Relaxed structures: Pm-3m LaZn(110) on Pm-3m LaCd(110)

1 cell of LaZn(110) on 1 of LaCd(110), with [001] along [001]; the film is strained by +4.5% and +4.5% in the plane and −4.0% along its normal. The learned potential PET-MAD placed the film on the substrate, for up to three pairs of terminations. DFT then relaxed up to 6 Å on each side of the interface, with the rest of the substrate held and the rest of the film rigid, and the same atoms of each slab alone.

The interface (5 Cd, 10 La and 5 Zn atoms), relaxed in r2SCAN+rVV10:
20
Lattice="3.9053 0 0 0 5.5229 0 0 0 38.4" pbc="T T F"
La 3.904 5.519 7.676
Cd 1.955 2.761 7.843
Cd 1.955 0.003 10.326
La 3.903 2.76 10.518
La 0 0 13.197
Cd 1.953 2.761 13.197
La 3.901 3.031 15.919
Cd 1.948 0.345 15.989
Cd 1.945 2.525 18.587
La 3.897 5.404 18.761
Zn 1.943 0.564 21.171
La 3.895 3.087 21.261
La 3.895 0.002 23.622
Zn 1.942 2.529 23.674
Zn 1.942 0.303 26.172
La 3.894 3.064 26.172
La 3.9 0.303 28.655
Zn 1.943 3.063 28.74
Zn 1.945 0.29 31.13
La 3.891 3.054 31.14

The strained slab of Pm-3m LaZn(110) alone (5 La and 5 Zn atoms), relaxed in r2SCAN+rVV10:
10
Lattice="3.9053 0 0 0 5.5229 0 0 0 23.04" pbc="T T F"
Zn 1.93 0.381 6.519
La 3.883 3.143 6.514
Zn 1.93 3.146 8.922
La 3.883 0.384 8.979
Zn 1.929 0.385 11.519
La 3.882 3.146 11.519
La 3.888 0.385 14.002
Zn 1.931 3.145 14.086
Zn 1.933 0.372 16.476
La 3.879 3.136 16.486
